Relaxed structures from a DFT study of Br on P's site in free-standing monolayer phosphorene

They can include metastable forms and reference structures, such as a clean host or a free molecule. Learned potentials proposed many of the starting structures, and made any amorphous part.

A slab (BrP143, charge +2), relaxed in r2SCAN+rVV10:
144
Lattice="19.7268 0 0 0 27.5215 0 0 0 18" pbc="T T F"
P 16.343 26.888 6.808
P 18.176 2.79 6.893
P 14.68 25.457 6.971
P 18.087 25.553 6.968
P 13.122 27.021 7.002
P 14.876 2.764 7.052
P 11.435 25.606 7.11
P 19.449 27.287 7.111
P 11.557 2.735 7.152
P 13.204 4.205 7.187
P 16.527 4.216 7.201
P 11.449 21.019 7.21
P 14.766 21.017 7.19
P 8.149 21.073 7.241
P 18.086 21.06 7.213
P 9.817 22.506 7.195
P 13.104 22.468 7.156
P 16.41 22.49 7.156
P 19.719 22.549 7.222
P 8.14 25.673 7.225
P 9.824 27.103 7.167
P 8.254 2.715 7.307
P 9.893 4.184 7.263
P 4.954 7.274 7.333
P 8.251 7.289 7.307
P 11.546 7.286 7.293
P 14.841 7.28 7.296
P 18.12 7.272 7.34
P 0.039 8.731 7.348
P 6.598 8.746 7.313
P 13.196 8.742 7.305
P 16.48 8.746 7.316
P 9.899 8.751 7.3
P 1.652 11.869 7.331
P 4.936 11.871 7.322
P 8.228 11.877 7.311
P 11.52 11.881 7.31
P 14.808 11.88 7.314
P 18.095 11.874 7.324
P 0.011 13.34 7.323
P 3.292 13.338 7.322
P 6.579 13.338 7.314
P 9.871 13.341 7.309
P 13.163 13.345 7.311
P 16.452 13.343 7.316
P 1.635 16.466 7.303
P 4.913 16.469 7.302
P 8.194 16.47 7.297
P 11.488 16.466 7.291
P 14.785 16.462 7.288
P 18.078 16.462 7.294
P 3.272 17.938 7.291
P 6.551 17.937 7.285
P 9.84 17.929 7.279
P 13.136 17.924 7.269
P 16.431 17.926 7.267
P 19.718 17.933 7.278
P 1.632 21.086 7.256
P 4.865 21.121 7.274
P 3.23 22.601 7.267
P 6.521 22.564 7.252
P 0.14 4.145 7.381
P 6.59 4.164 7.365
P 1.672 7.25 7.375
P 3.301 8.732 7.351
P 4.796 25.827 7.379
P 6.539 27.188 7.358
P 4.998 2.645 7.514
P 1.494 25.999 7.509
P 3.276 4.001 7.558
P 3.208 27.376 7.569
P 1.607 2.557 7.83
P 18.422 1.306 8.57
P 16.524 0.23 8.853
P 13.279 0.346 9.088
P 14.962 1.775 9.064
P 14.744 24.816 9.123
P 18.016 24.875 9.13
P 11.654 1.822 9.206
P 13.116 23.343 9.228
P 16.401 23.379 9.217
P 11.482 24.813 9.219
P 9.989 0.386 9.261
P 13.201 4.94 9.313
P 16.493 4.918 9.35
P 13.129 18.789 9.346
P 16.422 18.794 9.342
P 11.477 20.248 9.32
P 8.185 20.261 9.34
P 14.774 20.256 9.306
P 18.062 20.266 9.32
P 6.523 23.398 9.34
P 9.832 23.359 9.277
P 19.646 23.408 9.301
P 8.197 24.832 9.311
P 8.371 1.861 9.391
P 6.629 5.019 9.445
P 9.917 4.981 9.368
P 11.573 6.426 9.371
P 14.849 6.389 9.368
P 18.083 6.444 9.431
P 4.985 6.493 9.435
P 8.286 6.465 9.4
P 0.018 9.579 9.432
P 3.308 9.58 9.435
P 6.598 9.58 9.405
P 9.889 9.577 9.394
P 13.177 9.574 9.399
P 16.458 9.577 9.41
P 1.662 11.048 9.427
P 4.954 11.047 9.416
P 8.243 11.042 9.4
P 11.533 11.04 9.398
P 14.815 11.044 9.404
P 18.099 11.046 9.417
P 3.285 14.181 9.409
P 6.572 14.18 9.402
P 9.86 14.185 9.396
P 13.15 14.188 9.397
P 16.439 14.186 9.403
P 19.724 14.184 9.409
P 4.928 15.648 9.399
P 8.213 15.647 9.392
P 1.641 15.651 9.402
P 11.502 15.65 9.389
P 14.794 15.654 9.389
P 18.081 15.654 9.395
P 3.261 18.795 9.374
P 6.538 18.803 9.365
P 9.828 18.791 9.358
P 19.704 18.797 9.357
P 1.619 20.265 9.352
P 4.894 20.271 9.362
P 3.194 23.447 9.36
P 4.875 24.871 9.411
P 6.739 0.388 9.474
P 19.716 4.966 9.463
P 1.652 6.442 9.478
P 1.53 24.909 9.474
P 5.154 1.896 9.615
P 3.347 5.034 9.565
P 3.449 0.519 9.716
P 2.023 2.175 10.08
Br 0.533 0.922 11.192

A slab (BrP143, charge +2), relaxed in r2SCAN+rVV10:
144
Lattice="19.7268 0 0 0 27.5215 0 0 0 18" pbc="T T F"
P 0 26.827 7.401
P 8.221 11.859 7.649
P 11.508 11.858 7.649
P 0 13.329 7.647
P 3.289 13.329 7.641
P 6.577 13.33 7.631
P 9.864 13.331 7.629
P 13.151 13.33 7.632
P 16.439 13.33 7.643
P 1.645 16.486 7.618
P 4.935 16.485 7.621
P 8.222 16.485 7.625
P 11.506 16.486 7.625
P 14.793 16.485 7.623
P 18.082 16.486 7.62
P 3.29 17.953 7.65
P 6.578 17.957 7.648
P 13.15 17.958 7.65
P 8.22 7.251 7.746
P 11.508 7.25 7.748
P 0 8.719 7.743
P 3.285 8.722 7.733
P 6.575 8.719 7.711
P 9.864 8.722 7.712
P 13.153 8.718 7.712
P 16.443 8.722 7.734
P 1.644 11.861 7.663
P 4.932 11.86 7.656
P 14.796 11.86 7.658
P 18.083 11.862 7.664
P 0 17.949 7.654
P 9.864 17.961 7.65
P 16.438 17.953 7.651
P 1.641 21.121 7.726
P 4.928 21.1 7.732
P 8.214 21.087 7.729
P 11.514 21.087 7.73
P 14.8 21.1 7.734
P 18.086 21.12 7.727
P 3.253 27.068 7.75
P 16.475 27.064 7.74
P 4.947 2.674 7.812
P 8.218 2.683 7.798
P 11.511 2.684 7.799
P 14.78 2.677 7.812
P 6.579 4.162 7.795
P 9.864 4.153 7.788
P 13.148 4.165 7.798
P 14.803 7.249 7.76
P 1.645 7.251 7.783
P 4.926 7.251 7.756
P 18.083 7.251 7.785
P 0 22.574 7.845
P 3.289 22.571 7.817
P 6.576 22.564 7.777
P 9.864 22.552 7.762
P 13.153 22.564 7.778
P 16.439 22.57 7.817
P 1.647 25.544 7.813
P 18.081 25.542 7.811
P 4.935 25.636 7.805
P 8.22 25.63 7.786
P 11.506 25.63 7.785
P 14.791 25.633 7.801
P 6.578 27.105 7.806
P 9.864 27.105 7.786
P 13.149 27.104 7.804
P 1.605 2.646 7.908
P 18.125 2.65 7.895
P 3.277 4.101 7.881
P 16.45 4.102 7.892
P 0.004 4.165 7.868
P 0.001 14.184 9.727
P 3.291 14.181 9.722
P 6.578 14.176 9.714
P 9.864 14.175 9.714
P 13.149 14.177 9.715
P 16.438 14.182 9.724
P 1.647 15.646 9.703
P 4.936 15.646 9.706
P 8.221 15.645 9.709
P 11.506 15.645 9.71
P 14.792 15.646 9.708
P 18.082 15.646 9.705
P 3.303 0.399 9.848
P 16.428 0.402 9.834
P 0.001 9.606 9.807
P 3.293 9.604 9.8
P 6.577 9.594 9.783
P 9.864 9.593 9.783
P 13.151 9.594 9.784
P 16.436 9.604 9.801
P 1.648 11.07 9.766
P 4.939 11.068 9.759
P 8.22 11.063 9.752
P 11.508 11.062 9.752
P 14.789 11.068 9.761
P 18.081 11.07 9.767
P 0.001 18.745 9.759
P 3.289 18.74 9.756
P 6.576 18.738 9.758
P 9.864 18.738 9.76
P 13.151 18.738 9.759
P 16.439 18.739 9.758
P 1.646 20.199 9.793
P 4.933 20.206 9.798
P 8.22 20.209 9.797
P 11.508 20.209 9.798
P 14.795 20.206 9.8
P 18.082 20.199 9.794
P 6.615 0.371 9.909
P 9.864 0.395 9.886
P 13.112 0.368 9.907
P 4.971 1.832 9.901
P 14.756 1.83 9.9
P 8.231 1.869 9.895
P 11.498 1.868 9.896
P 0 5.024 9.934
P 3.304 5.029 9.948
P 6.581 4.999 9.881
P 9.864 4.992 9.874
P 13.147 5 9.884
P 1.656 6.49 9.899
P 4.95 6.485 9.866
P 8.226 6.468 9.856
P 11.501 6.468 9.858
P 14.778 6.486 9.87
P 18.074 6.493 9.902
P 3.302 23.338 9.927
P 6.58 23.348 9.886
P 9.864 23.334 9.869
P 13.148 23.35 9.887
P 16.426 23.339 9.927
P 1.641 24.783 9.937
P 4.936 24.824 9.902
P 8.228 24.813 9.881
P 11.499 24.814 9.88
P 14.793 24.826 9.899
P 18.087 24.784 9.936
P 1.954 2.107 10.037
P 17.765 2.116 10.017
P 16.426 5.033 9.96
P 0 23.326 9.969
Br 0.008 0.724 10.599

A slab (BrP143), relaxed in r2SCAN+rVV10:
144
Lattice="19.7268 0 0 0 27.5215 0 0 0 18" pbc="T T F"
P 18.171 2.756 6.839
P 16.337 26.886 6.81
P 14.871 2.734 6.995
P 14.676 25.452 6.98
P 18.078 25.544 6.963
P 13.122 27.021 7.008
P 11.555 2.706 7.1
P 13.198 4.185 7.099
P 16.523 4.194 7.116
P 13.1 22.482 7.148
P 11.439 25.598 7.118
P 19.447 27.269 7.087
P 9.893 4.166 7.181
P 4.957 7.263 7.208
P 8.253 7.276 7.185
P 11.546 7.276 7.168
P 14.839 7.267 7.169
P 18.118 7.258 7.217
P 0.039 8.718 7.21
P 3.301 8.721 7.216
P 6.602 8.741 7.177
P 9.899 8.747 7.17
P 13.196 8.738 7.175
P 16.48 8.736 7.181
P 1.653 11.869 7.186
P 4.938 11.87 7.18
P 8.229 11.875 7.171
P 11.52 11.878 7.169
P 14.806 11.878 7.171
P 18.094 11.873 7.179
P 0.011 13.342 7.181
P 3.294 13.341 7.182
P 6.581 13.342 7.177
P 9.872 13.347 7.173
P 13.162 13.35 7.173
P 16.451 13.346 7.176
P 1.636 16.481 7.193
P 4.915 16.482 7.195
P 8.194 16.482 7.191
P 11.487 16.478 7.185
P 14.784 16.476 7.18
P 18.077 16.477 7.184
P 9.839 17.947 7.196
P 13.135 17.943 7.185
P 16.43 17.944 7.182
P 19.719 17.95 7.193
P 3.274 17.954 7.206
P 6.552 17.956 7.201
P 11.447 21.026 7.18
P 14.764 21.03 7.16
P 1.632 21.1 7.221
P 4.867 21.132 7.242
P 8.15 21.082 7.212
P 18.085 21.076 7.18
P 9.818 22.52 7.187
P 16.407 22.507 7.151
P 6.523 22.578 7.239
P 19.719 22.563 7.209
P 8.148 25.657 7.225
P 9.827 27.098 7.16
P 8.252 2.695 7.253
P 0.138 4.121 7.299
P 6.592 4.153 7.288
P 1.672 7.237 7.254
P 3.231 22.613 7.251
P 6.547 27.176 7.336
P 4.805 25.807 7.364
P 5.002 2.632 7.453
P 3.276 3.986 7.481
P 1.494 25.984 7.483
P 3.213 27.36 7.527
P 1.607 2.545 7.775
P 18.431 1.303 8.536
P 16.521 0.239 8.848
P 14.96 1.799 9.021
P 13.277 0.361 9.082
P 14.739 24.812 9.13
P 18.015 24.874 9.124
P 9.986 0.397 9.244
P 11.647 1.844 9.168
P 13.201 4.946 9.211
P 14.848 6.401 9.248
P 13.113 23.331 9.224
P 16.4 23.374 9.215
P 11.482 24.811 9.224
P 8.365 1.879 9.346
P 16.49 4.922 9.25
P 6.631 5.033 9.35
P 9.92 4.989 9.27
P 11.575 6.44 9.252
P 4.986 6.51 9.316
P 8.291 6.481 9.285
P 18.08 6.452 9.314
P 0.018 9.579 9.285
P 3.309 9.58 9.29
P 6.599 9.577 9.263
P 9.89 9.576 9.256
P 13.177 9.573 9.26
P 16.458 9.576 9.266
P 1.662 11.048 9.278
P 4.954 11.047 9.27
P 8.243 11.044 9.257
P 11.533 11.045 9.256
P 14.816 11.047 9.259
P 18.099 11.046 9.268
P 3.285 14.168 9.27
P 6.572 14.165 9.267
P 9.86 14.17 9.263
P 13.15 14.174 9.262
P 16.438 14.173 9.265
P 19.725 14.171 9.269
P 1.641 15.639 9.276
P 4.928 15.637 9.277
P 8.212 15.637 9.273
P 11.502 15.641 9.269
P 14.794 15.644 9.266
P 18.081 15.643 9.269
P 3.262 18.776 9.299
P 6.538 18.782 9.292
P 9.827 18.765 9.287
P 13.129 18.765 9.274
P 16.423 18.774 9.269
P 19.705 18.778 9.282
P 1.62 20.247 9.301
P 8.186 20.244 9.296
P 11.476 20.23 9.276
P 14.772 20.238 9.26
P 18.062 20.249 9.27
P 4.895 20.255 9.314
P 9.834 23.347 9.273
P 3.194 23.448 9.346
P 6.524 23.389 9.331
P 19.648 23.408 9.291
P 8.199 24.829 9.309
P 6.737 0.396 9.444
P 19.714 4.976 9.363
P 1.65 6.452 9.363
P 4.879 24.872 9.398
P 3.351 5.051 9.467
P 1.531 24.914 9.454
P 5.149 1.906 9.561
P 3.447 0.521 9.665
P 2.048 2.2 10.02
Br 0.54 1.004 11.19

A slab (BrP143, charge +1, net moment 1 μB), relaxed in r2SCAN+rVV10:
144
Lattice="19.7268 0 0 0 27.5215 0 0 0 18" pbc="T T F"
P 16.342 26.898 6.811
P 18.172 2.767 6.862
P 14.873 2.743 7.022
P 14.681 25.465 6.964
P 18.083 25.558 6.956
P 13.123 27.028 7.003
P 11.555 2.715 7.126
P 13.2 4.188 7.131
P 16.523 4.2 7.144
P 4.937 11.861 7.149
P 8.227 11.867 7.139
P 11.519 11.871 7.136
P 14.807 11.87 7.137
P 18.095 11.864 7.145
P 0.011 13.333 7.135
P 3.293 13.332 7.137
P 6.579 13.332 7.132
P 9.87 13.335 7.128
P 13.161 13.339 7.126
P 16.452 13.336 7.129
P 1.636 16.48 7.132
P 4.914 16.482 7.135
P 8.194 16.483 7.13
P 11.487 16.479 7.123
P 14.785 16.476 7.118
P 18.078 16.476 7.122
P 9.839 17.945 7.134
P 13.135 17.941 7.123
P 16.431 17.943 7.119
P 19.719 17.949 7.131
P 3.274 17.954 7.145
P 6.551 17.954 7.141
P 11.448 21.038 7.129
P 14.766 21.039 7.108
P 18.087 21.083 7.13
P 9.817 22.528 7.149
P 13.102 22.49 7.107
P 16.41 22.513 7.107
P 11.438 25.61 7.106
P 19.452 27.285 7.103
P 9.892 4.168 7.214
P 4.954 7.253 7.228
P 8.251 7.268 7.204
P 11.544 7.267 7.186
P 14.839 7.259 7.184
P 18.119 7.252 7.229
P 0.039 8.711 7.21
P 3.301 8.713 7.218
P 6.598 8.729 7.182
P 9.897 8.734 7.171
P 13.194 8.725 7.172
P 16.479 8.727 7.178
P 1.652 11.86 7.154
P 1.633 21.107 7.174
P 4.866 21.141 7.195
P 8.149 21.093 7.163
P 3.231 22.622 7.216
P 6.522 22.586 7.204
P 19.72 22.571 7.172
P 8.145 25.672 7.22
P 9.827 27.105 7.167
P 8.253 2.699 7.281
P 0.141 4.126 7.328
P 6.59 4.152 7.318
P 1.672 7.23 7.268
P 4.802 25.82 7.367
P 6.544 27.185 7.35
P 5.001 2.632 7.486
P 3.275 3.985 7.511
P 1.495 25.995 7.493
P 3.212 27.371 7.549
P 1.606 2.544 7.805
P 18.426 1.309 8.557
P 16.524 0.235 8.856
P 14.962 1.789 9.045
P 13.279 0.353 9.087
P 14.743 24.803 9.109
P 18.016 24.863 9.111
P 11.652 1.833 9.19
P 13.2 4.955 9.243
P 9.889 9.59 9.249
P 4.952 11.06 9.249
P 8.242 11.055 9.235
P 11.532 11.054 9.231
P 14.816 11.057 9.233
P 18.099 11.059 9.244
P 3.284 14.175 9.222
P 6.571 14.173 9.218
P 9.86 14.178 9.213
P 13.151 14.181 9.211
P 16.439 14.18 9.213
P 19.724 14.177 9.219
P 1.641 15.645 9.22
P 4.927 15.642 9.22
P 8.212 15.641 9.216
P 11.502 15.644 9.21
P 14.794 15.648 9.207
P 18.081 15.648 9.212
P 3.261 18.772 9.242
P 6.537 18.78 9.235
P 9.827 18.766 9.228
P 13.13 18.765 9.214
P 16.423 18.771 9.208
P 19.705 18.774 9.223
P 1.62 20.243 9.25
P 8.185 20.239 9.242
P 11.477 20.226 9.222
P 14.774 20.234 9.205
P 18.062 20.244 9.217
P 9.834 23.341 9.243
P 13.116 23.325 9.192
P 16.401 23.364 9.181
P 11.484 24.8 9.206
P 9.988 0.391 9.257
P 16.491 4.933 9.278
P 9.918 4.997 9.303
P 11.573 6.445 9.277
P 14.848 6.409 9.271
P 4.983 6.512 9.342
P 8.287 6.485 9.31
P 18.081 6.462 9.334
P 0.018 9.592 9.278
P 3.307 9.593 9.285
P 6.597 9.591 9.259
P 13.177 9.587 9.251
P 16.458 9.588 9.257
P 1.66 11.061 9.256
P 4.894 20.249 9.263
P 3.194 23.433 9.322
P 6.524 23.38 9.306
P 19.648 23.394 9.264
P 8.198 24.818 9.296
P 8.369 1.87 9.372
P 6.629 5.037 9.381
P 19.714 4.984 9.392
P 1.65 6.461 9.384
P 4.877 24.858 9.392
P 6.739 0.391 9.464
P 3.346 5.054 9.497
P 1.531 24.897 9.45
P 5.153 1.901 9.592
P 3.451 0.518 9.693
P 2.037 2.186 10.054
Br 0.541 0.953 11.189

A slab (BrP143), relaxed in HSE06:
144
Lattice="19.7035 0 0 0 27.4992 0 0 0 18" pbc="T T F"
P 16.314 26.853 6.763
P 18.168 2.74 6.85
P 14.651 25.424 6.933
P 18.05 25.507 6.909
P 14.863 2.725 6.975
P 13.102 26.994 6.97
P 19.412 27.236 7.042
P 11.547 2.698 7.075
P 13.191 4.174 7.073
P 16.518 4.177 7.105
P 8.245 7.267 7.141
P 11.533 7.264 7.124
P 14.823 7.255 7.126
P 6.598 8.735 7.126
P 9.89 8.735 7.119
P 13.181 8.726 7.123
P 16.46 8.726 7.13
P 1.651 11.86 7.13
P 4.932 11.862 7.125
P 8.219 11.866 7.115
P 11.504 11.869 7.111
P 14.787 11.868 7.112
P 18.072 11.864 7.121
P 0.01 13.332 7.124
P 3.289 13.332 7.127
P 6.573 13.333 7.122
P 9.859 13.337 7.116
P 13.144 13.339 7.113
P 16.43 13.335 7.116
P 1.632 16.467 7.139
P 4.906 16.469 7.143
P 8.181 16.468 7.137
P 11.468 16.464 7.126
P 14.762 16.462 7.119
P 18.053 16.463 7.125
P 9.823 17.933 7.14
P 13.114 17.928 7.126
P 16.407 17.929 7.122
P 19.692 17.935 7.137
P 11.424 21.01 7.126
P 14.738 21.009 7.1
P 18.059 21.054 7.123
P 9.798 22.505 7.141
P 13.077 22.464 7.093
P 16.382 22.483 7.092
P 11.417 25.576 7.081
P 9.811 27.078 7.135
P 8.245 2.686 7.233
P 9.885 4.157 7.153
P 1.671 7.233 7.208
P 4.956 7.26 7.16
P 18.098 7.251 7.177
P 0.038 8.713 7.159
P 3.3 8.716 7.162
P 3.267 17.941 7.155
P 6.541 17.942 7.151
P 1.629 21.081 7.171
P 4.856 21.117 7.199
P 8.132 21.068 7.165
P 19.691 22.54 7.155
P 3.223 22.597 7.21
P 6.508 22.564 7.2
P 8.129 25.642 7.196
P 0.144 4.118 7.306
P 6.585 4.141 7.266
P 4.787 25.804 7.348
P 6.534 27.163 7.319
P 4.998 2.622 7.446
P 1.492 25.965 7.444
P 3.276 3.981 7.463
P 3.198 27.355 7.523
P 1.609 2.547 7.794
P 18.427 1.247 8.507
P 16.498 0.206 8.799
P 13.263 0.345 9.036
P 14.951 1.777 8.983
P 11.641 1.834 9.13
P 16.373 23.34 9.147
P 14.717 24.781 9.07
P 17.983 24.839 9.057
P 9.977 0.391 9.209
P 13.188 4.946 9.169
P 16.472 4.932 9.216
P 9.91 4.989 9.226
P 11.564 6.438 9.2
P 14.83 6.405 9.199
P 8.285 6.483 9.232
P 0.018 9.576 9.22
P 3.306 9.576 9.224
P 6.593 9.573 9.198
P 9.879 9.571 9.191
P 13.161 9.569 9.193
P 16.438 9.573 9.199
P 1.661 11.044 9.21
P 4.95 11.042 9.203
P 8.235 11.039 9.19
P 11.519 11.039 9.186
P 14.797 11.042 9.188
P 18.077 11.042 9.199
P 3.279 14.156 9.204
P 6.563 14.153 9.201
P 9.847 14.158 9.194
P 13.132 14.162 9.19
P 16.416 14.162 9.192
P 19.698 14.159 9.2
P 1.637 15.626 9.209
P 4.921 15.624 9.212
P 8.201 15.625 9.206
P 11.487 15.629 9.198
P 14.773 15.631 9.193
P 18.057 15.63 9.198
P 9.811 18.748 9.22
P 13.108 18.747 9.203
P 3.253 18.757 9.237
P 6.526 18.763 9.231
P 16.397 18.755 9.197
P 19.676 18.759 9.214
P 1.612 20.228 9.237
P 8.172 20.225 9.235
P 11.458 20.212 9.209
P 14.749 20.219 9.188
P 18.034 20.229 9.201
P 9.816 23.323 9.218
P 13.092 23.301 9.161
P 19.616 23.378 9.226
P 11.464 24.784 9.172
P 8.36 1.876 9.315
P 6.625 5.039 9.307
P 19.698 5.003 9.344
P 1.656 6.474 9.312
P 4.988 6.52 9.26
P 18.057 6.466 9.27
P 4.885 20.235 9.256
P 3.18 23.425 9.295
P 6.508 23.368 9.283
P 8.183 24.806 9.264
P 6.735 0.392 9.416
P 3.35 5.068 9.424
P 4.863 24.849 9.361
P 1.515 24.886 9.399
P 5.149 1.9 9.544
P 3.435 0.529 9.655
P 2.083 2.247 10.011
Br 0.562 1.16 11.237

A slab (BrP143, charge -1, net moment 1 μB), relaxed in r2SCAN+rVV10:
144
Lattice="19.7268 0 0 0 27.5215 0 0 0 18" pbc="T T F"
P 18.298 2.675 7.027
P 1.722 2.849 6.976
P 0.044 4.289 6.962
P 4.97 2.756 7.117
P 6.647 4.188 7.147
P 3.39 4.293 7.06
P 1.686 7.322 7.145
P 14.898 2.588 7.249
P 8.266 2.694 7.189
P 11.572 2.653 7.213
P 16.58 4.014 7.245
P 9.937 4.139 7.185
P 13.258 4.086 7.206
P 4.985 7.33 7.153
P 8.271 7.305 7.173
P 11.561 7.27 7.195
P 14.854 7.256 7.191
P 18.105 7.296 7.157
P 13.211 8.728 7.214
P 0.022 8.769 7.178
P 3.329 8.794 7.178
P 6.637 8.791 7.188
P 9.927 8.757 7.202
P 16.463 8.76 7.195
P 1.657 11.892 7.231
P 4.949 11.893 7.235
P 8.242 11.892 7.241
P 11.53 11.889 7.242
P 14.81 11.89 7.243
P 18.095 11.891 7.234
P 19.568 27.169 7.243
P 0.011 13.361 7.257
P 3.301 13.36 7.258
P 6.594 13.36 7.261
P 9.885 13.359 7.264
P 13.168 13.361 7.264
P 16.451 13.36 7.262
P 1.631 16.479 7.301
P 4.918 16.475 7.301
P 8.205 16.475 7.301
P 11.494 16.478 7.301
P 14.785 16.481 7.3
P 18.073 16.48 7.3
P 3.274 17.946 7.313
P 6.559 17.944 7.311
P 9.846 17.944 7.312
P 13.137 17.948 7.31
P 19.715 17.95 7.312
P 16.428 17.95 7.309
P 11.456 21.042 7.317
P 14.757 21.047 7.314
P 1.604 21.067 7.333
P 4.883 21.073 7.324
P 8.167 21.063 7.323
P 18.062 21.072 7.329
P 3.238 22.544 7.313
P 6.527 22.537 7.318
P 9.817 22.521 7.311
P 13.103 22.509 7.307
P 16.398 22.521 7.308
P 19.701 22.548 7.344
P 14.72 25.545 7.253
P 8.151 25.648 7.286
P 11.452 25.621 7.29
P 18.034 25.599 7.261
P 4.834 25.669 7.301
P 16.368 27.029 7.278
P 6.502 27.118 7.253
P 9.817 27.097 7.266
P 13.119 27.06 7.261
P 3.19 27.156 7.264
P 1.505 25.752 7.435
P 19.105 1.175 8.878
P 1.521 2.123 9.065
P 0.055 4.971 9.117
P 4.867 1.992 9.225
P 3.343 5.013 9.181
P 6.62 5.01 9.235
P 18.144 6.433 9.234
P 1.682 6.458 9.217
P 4.981 6.486 9.229
P 16.537 0.273 9.329
P 9.841 0.432 9.336
P 13.182 0.385 9.341
P 6.497 0.492 9.307
P 3.138 0.594 9.268
P 14.914 1.775 9.33
P 8.2 1.916 9.292
P 11.537 1.863 9.31
P 13.223 4.941 9.278
P 16.538 4.925 9.302
P 9.915 4.978 9.265
P 11.58 6.422 9.272
P 14.881 6.391 9.273
P 8.278 6.46 9.252
P 0.025 9.559 9.284
P 3.317 9.568 9.284
P 6.611 9.572 9.291
P 9.901 9.563 9.298
P 13.189 9.554 9.306
P 16.466 9.561 9.297
P 1.665 11.032 9.305
P 4.961 11.038 9.311
P 8.258 11.037 9.316
P 11.547 11.026 9.316
P 14.824 11.031 9.32
P 18.109 11.029 9.31
P 0 14.157 9.36
P 3.288 14.155 9.359
P 6.578 14.156 9.361
P 9.868 14.16 9.363
P 13.155 14.163 9.363
P 16.441 14.161 9.362
P 1.644 15.626 9.38
P 4.931 15.625 9.379
P 8.22 15.627 9.38
P 11.509 15.633 9.381
P 14.798 15.633 9.38
P 18.084 15.63 9.38
P 3.263 18.761 9.407
P 6.543 18.765 9.402
P 9.83 18.758 9.405
P 13.125 18.762 9.403
P 16.417 18.765 9.402
P 19.702 18.766 9.407
P 1.621 20.233 9.419
P 4.9 20.237 9.411
P 8.187 20.232 9.41
P 11.474 20.227 9.408
P 14.768 20.233 9.406
P 18.058 20.238 9.416
P 13.098 23.338 9.391
P 3.226 23.386 9.396
P 6.51 23.389 9.396
P 9.802 23.364 9.392
P 16.393 23.354 9.388
P 19.675 23.376 9.436
P 8.164 24.845 9.381
P 11.459 24.817 9.385
P 14.738 24.814 9.368
P 18.022 24.84 9.383
P 4.862 24.862 9.394
P 1.588 24.859 9.498
Br 19.692 0.102 11.038

A slab (BrP143, charge -1, net moment 1 μB), relaxed in r2SCAN+rVV10:
144
Lattice="19.7268 0 0 0 27.5215 0 0 0 18" pbc="T T F"
P 1.44 2.698 7.029
P 18.014 2.868 6.982
P 19.69 4.309 6.99
P 14.766 2.775 7.119
P 16.347 4.311 7.087
P 4.837 2.608 7.246
P 8.163 2.673 7.21
P 11.47 2.713 7.189
P 6.477 4.105 7.226
P 9.798 4.158 7.206
P 13.089 4.207 7.17
P 1.63 7.302 7.216
P 4.881 7.263 7.248
P 11.463 7.311 7.23
P 14.75 7.337 7.211
P 18.049 7.329 7.204
P 16.406 8.799 7.242
P 19.713 8.775 7.242
P 4.978 21.044 7.242
P 8.279 21.039 7.246
P 3.336 22.52 7.23
P 6.633 22.507 7.228
P 9.918 22.519 7.233
P 13.208 22.536 7.241
P 16.498 22.544 7.238
P 1.7 25.612 7.19
P 5.017 25.555 7.184
P 8.283 25.633 7.223
P 11.584 25.66 7.221
P 14.901 25.683 7.236
P 3.368 27.04 7.22
P 6.616 27.073 7.209
P 9.919 27.111 7.216
P 13.232 27.133 7.204
P 0.168 27.185 7.2
P 16.544 27.172 7.217
P 3.157 4.035 7.267
P 8.174 7.277 7.252
P 6.524 8.733 7.277
P 3.271 8.765 7.259
P 9.808 8.762 7.265
P 13.099 8.796 7.252
P 1.639 11.881 7.283
P 4.925 11.88 7.292
P 8.205 11.879 7.291
P 11.493 11.883 7.291
P 14.785 11.883 7.285
P 18.078 11.882 7.281
P 3.284 13.35 7.294
P 9.85 13.349 7.297
P 13.141 13.35 7.294
P 6.567 13.351 7.297
P 16.434 13.35 7.291
P 19.724 13.35 7.29
P 1.662 16.467 7.284
P 4.95 16.468 7.284
P 8.24 16.465 7.286
P 11.53 16.462 7.286
P 14.817 16.462 7.286
P 18.104 16.465 7.286
P 0.02 17.937 7.274
P 3.307 17.937 7.271
P 6.598 17.935 7.272
P 9.889 17.932 7.275
P 13.175 17.931 7.274
P 16.461 17.933 7.276
P 1.674 21.07 7.256
P 11.568 21.06 7.252
P 14.853 21.072 7.253
P 18.129 21.065 7.26
P 0.034 22.546 7.265
P 18.229 25.766 7.368
P 0.631 1.165 8.859
P 18.213 2.109 9.059
P 16.595 0.58 9.236
P 14.866 1.978 9.215
P 16.392 5.004 9.218
P 19.68 4.963 9.155
P 3.198 0.255 9.281
P 6.552 0.37 9.3
P 9.892 0.418 9.298
P 13.236 0.478 9.271
P 4.818 1.757 9.312
P 8.196 1.849 9.293
P 11.533 1.902 9.278
P 3.197 4.916 9.337
P 6.512 4.931 9.311
P 9.82 4.967 9.298
P 13.115 5.001 9.271
P 1.59 6.425 9.286
P 4.855 6.384 9.324
P 8.155 6.412 9.322
P 11.457 6.451 9.303
P 14.754 6.477 9.281
P 18.053 6.45 9.269
P 16.418 9.574 9.348
P 19.71 9.565 9.348
P 4.967 20.247 9.341
P 8.261 20.241 9.343
P 11.548 20.246 9.345
P 1.677 20.251 9.35
P 14.835 20.25 9.346
P 6.636 23.337 9.311
P 3.342 23.353 9.31
P 9.933 23.362 9.314
P 13.225 23.388 9.32
P 16.509 23.386 9.321
P 1.712 24.838 9.307
P 4.998 24.813 9.294
P 8.276 24.814 9.312
P 11.571 24.842 9.309
P 14.872 24.86 9.322
P 3.268 9.567 9.361
P 6.546 9.56 9.369
P 9.834 9.569 9.361
P 13.123 9.578 9.354
P 1.626 11.037 9.367
P 4.911 11.039 9.376
P 8.188 11.034 9.373
P 11.477 11.044 9.373
P 14.774 11.045 9.368
P 18.07 11.039 9.363
P 0.008 14.176 9.38
P 3.293 14.179 9.383
P 6.58 14.181 9.384
P 9.866 14.178 9.384
P 13.157 14.174 9.382
P 16.447 14.174 9.38
P 1.651 15.649 9.377
P 11.515 15.646 9.379
P 14.804 15.644 9.378
P 18.091 15.645 9.378
P 4.937 15.652 9.378
P 8.226 15.651 9.379
P 0.032 18.78 9.358
P 3.318 18.78 9.353
P 6.61 18.776 9.353
P 9.905 18.773 9.356
P 13.192 18.779 9.354
P 16.472 18.775 9.358
P 18.114 20.246 9.353
P 0.061 23.375 9.357
P 18.148 24.857 9.423
Br 0.062 0.096 11.018
